Relaxed crystal structures

CuIn2AsTe2 (Cc), relaxed in r2SCAN:
{"group": "Cc", "cell": {"a": 7.591, "b": 13.162, "c": 7.582, "beta": 109.27}, "sites": [["Cu", "4a", 0, 0.0796, 0], ["In", "4a", -0.0192, 0.4314, -0.0202], ["In", "4a", -0.0239, 0.7409, 0.0139], ["As", "4a", 0.3313, 0.0803, 0.1138], ["Te", "4a", 0.3773, 0.4271, 0.1396], ["Te", "4a", 0.3743, 0.742, 0.1161]]}

LiIn2AsTe2 (Cc), no spin, relaxed in r2SCAN:
{"group": "Cc", "cell": {"a": 7.747, "b": 13.481, "c": 7.648, "beta": 108.52}, "sites": [["Li", "4a", 0, 0.0804, 0], ["In", "4a", -0.0121, 0.432, -0.0214], ["In", "4a", -0.0204, 0.7361, 0.013], ["As", "4a", 0.3487, 0.078, 0.1178], ["Te", "4a", 0.3695, 0.4161, 0.1259], ["Te", "4a", 0.3695, 0.7515, 0.1184]]}

LiIn2AsTe2 (I-4m2), no spin, relaxed in r2SCAN:
{"group": "I-4m2", "cell": {"a": 4.419, "c": 19.343}, "sites": [["Li", "2a", 0, 0, 0], ["In", "4e", 0, 0, 0.3269], ["As", "2c", 0, 0.5, 0.25], ["Te", "4f", 0, 0.5, 0.5837]]}
